Relaxed structures: Fm-3m CeO2(110) on P42/mnm MgF2(100)

2 cells of CeO2(110) on 3 of MgF2(100), with [001] along [01-1]; the film is strained by +3.6% and −3.3% in the plane and +0.5% along its normal. The learned potential PET-MAD placed the film on the substrate, for up to three pairs of terminations. DFT then relaxed up to 6 Å on each side of the interface, with the rest of the substrate held and the rest of the film rigid, and the same atoms of each slab alone.

The interface (20 Ce, 48 F, 24 Mg and 40 O atoms), relaxed in r2SCAN+rVV10:
132
Lattice="3.0267 4.5863 0 -6.0533 4.5863 0 0 0 51.2" pbc="T T F"
F -0.001 1.638 6.719
F -3.028 6.224 6.719
F -0.001 6.224 6.719
Mg -1.514 2.237 7.701
Mg -4.541 6.823 7.701
Mg -1.514 6.823 7.701
F -3.027 3.308 8.548
F 0 3.308 8.548
F -3.027 7.894 8.548
F -4.541 5.539 9.161
F -1.514 5.539 9.161
F 1.513 5.539 9.161
Mg -0.001 0.003 10.038
Mg -3.027 4.589 10.038
Mg -0.001 4.589 10.038
F -4.54 3.659 10.927
F -1.514 3.66 10.927
F 1.513 3.66 10.927
F 0 1.375 11.448
F -3.027 5.961 11.448
F 0 5.961 11.448
Mg -1.513 2.293 12.348
Mg 1.513 2.293 12.348
Mg -1.513 6.88 12.348
F -3.027 3.198 13.253
F 0 3.198 13.253
F -3.027 7.784 13.253
F -4.54 5.491 13.737
F -1.513 5.491 13.737
F 1.513 5.491 13.737
Mg 0 0 14.641
Mg -3.027 4.586 14.641
Mg 0 4.586 14.641
F -4.54 3.682 15.546
F -1.513 3.682 15.546
F 1.513 3.682 15.546
F 0 1.388 16.03
F -3.027 5.975 16.03
F 0 5.975 16.03
Mg -1.513 2.293 16.935
Mg 1.513 2.293 16.935
Mg -1.513 6.88 16.935
F -3.027 3.198 17.839
F 0 3.198 17.839
F -3.027 7.784 17.839
F -4.54 5.491 18.323
F -1.513 5.491 18.323
F 1.513 5.491 18.323
Mg 0 0 19.228
Mg -3.027 4.586 19.228
Mg 0 4.586 19.228
F -4.533 3.659 20.121
F -1.525 3.657 20.119
F 1.514 3.657 20.108
F -0.024 1.362 20.659
F -0.004 5.942 20.686
F -3.007 5.951 20.659
Mg 1.513 2.306 21.531
Mg -1.532 2.308 21.563
Mg -1.505 6.887 21.564
F -0.023 3.283 22.343
F -3 7.85 22.382
F -3.045 3.279 22.454
F -4.548 5.569 22.944
F -1.488 5.622 23.13
F 1.477 5.641 23.105
Mg 2.974 4.558 23.84
Mg 0.014 4.454 23.884
Mg -3.02 4.613 23.91
F 1.53 3.573 24.557
F -1.526 3.676 24.744
F -4.591 4.248 24.944
O -0.824 0.813 26.991
O -2.499 5.312 27
O 0.595 2.995 27.228
O -3.801 3.026 27.252
Ce -1.619 3.011 27.266
Ce -4.655 5.331 27.276
O -5.428 4.196 29.034
O -0.941 4.214 29.03
Ce 1.387 4.173 28.97
Ce -1.619 6.471 28.97
O -2.315 1.831 29.068
O -3.886 6.46 29.069
O -3.908 3.031 30.945
O 0.637 3.038 30.946
O -0.87 0.73 30.996
Ce -1.632 3.029 30.998
Ce -4.656 5.323 31
O -2.378 5.319 30.993
O -2.378 1.881 32.897
O -5.405 4.174 32.897
O -0.884 4.179 32.896
Ce 1.396 4.176 32.896
O -3.911 6.472 32.896
Ce -1.631 6.469 32.896
O -0.884 0.739 34.824
O -3.911 3.032 34.824
Ce -1.631 3.03 34.824
O 0.649 3.027 34.824
Ce -4.658 5.323 34.824
O -2.378 5.321 34.824
O -2.378 1.881 36.752
O -5.405 4.174 36.752
O -0.884 4.179 36.751
Ce 1.396 4.176 36.751
O -3.911 6.472 36.751
Ce -1.631 6.469 36.751
O -0.884 0.739 38.679
O -3.911 3.032 38.679
Ce -1.631 3.03 38.679
O 0.649 3.027 38.68
Ce -4.658 5.323 38.679
O -2.378 5.321 38.68
O -2.383 1.884 40.599
O -5.41 4.177 40.599
O -0.88 4.175 40.597
Ce 1.395 4.177 40.552
O -3.906 6.468 40.597
Ce -1.631 6.471 40.552
O -0.901 0.739 42.515
O -3.927 3.032 42.515
O 0.666 3.021 42.517
O -2.361 5.314 42.517
Ce -1.631 3.028 42.624
Ce -4.657 5.322 42.624
Ce 1.396 4.175 44.274
Ce -1.63 6.468 44.274
O -0.817 4.222 44.407
O 0.578 6.425 44.402
O -3.844 6.515 44.407
O -2.448 8.718 44.402

The strained slab of Fm-3m CeO2(110) alone (20 Ce and 40 O atoms), relaxed in r2SCAN+rVV10:
60
Lattice="3.0267 4.5863 0 -6.0533 4.5863 0 0 0 30.24" pbc="T T F"
O -0.832 0.806 6.488
O 0.559 3.009 6.487
O -3.859 3.099 6.488
O -2.467 5.302 6.487
Ce -1.648 3.054 6.624
Ce -4.675 5.347 6.624
Ce 1.378 4.202 8.295
Ce -1.649 6.495 8.295
O -2.381 1.902 8.383
O -5.408 4.195 8.383
O -0.916 4.209 8.381
O -3.943 6.502 8.381
O -0.898 0.762 10.302
O -3.924 3.055 10.302
Ce -1.65 3.056 10.335
O 0.625 3.056 10.302
Ce -4.676 5.349 10.335
O -2.402 5.349 10.302
O -2.396 1.907 12.228
O -5.423 4.2 12.228
O -0.903 4.205 12.227
Ce 1.377 4.203 12.227
O -3.929 6.498 12.227
Ce -1.649 6.496 12.227
O -0.903 0.765 14.155
O -3.929 3.059 14.155
Ce -1.649 3.056 14.155
O 0.63 3.054 14.155
Ce -4.676 5.349 14.155
O -2.396 5.347 14.155
O -2.396 1.907 16.083
O -5.423 4.2 16.083
O -0.903 4.205 16.082
Ce 1.377 4.203 16.082
O -3.929 6.498 16.082
Ce -1.649 6.496 16.082
O -0.903 0.765 18.01
O -3.929 3.059 18.01
Ce -1.649 3.056 18.01
O 0.63 3.054 18.011
Ce -4.676 5.349 18.01
O -2.396 5.347 18.011
O -2.401 1.91 19.93
O -5.428 4.203 19.93
O -0.898 4.201 19.928
Ce 1.377 4.204 19.883
O -3.925 6.494 19.928
Ce -1.649 6.497 19.883
O -0.919 0.766 21.846
O 0.647 3.047 21.848
O -3.946 3.059 21.846
O -2.379 5.34 21.848
Ce -1.649 3.055 21.954
Ce -4.676 5.348 21.954
Ce 1.378 4.201 23.605
Ce -1.649 6.494 23.605
O -0.835 4.249 23.738
O -3.862 6.542 23.738
O 0.56 6.451 23.733
O -2.467 8.744 23.733
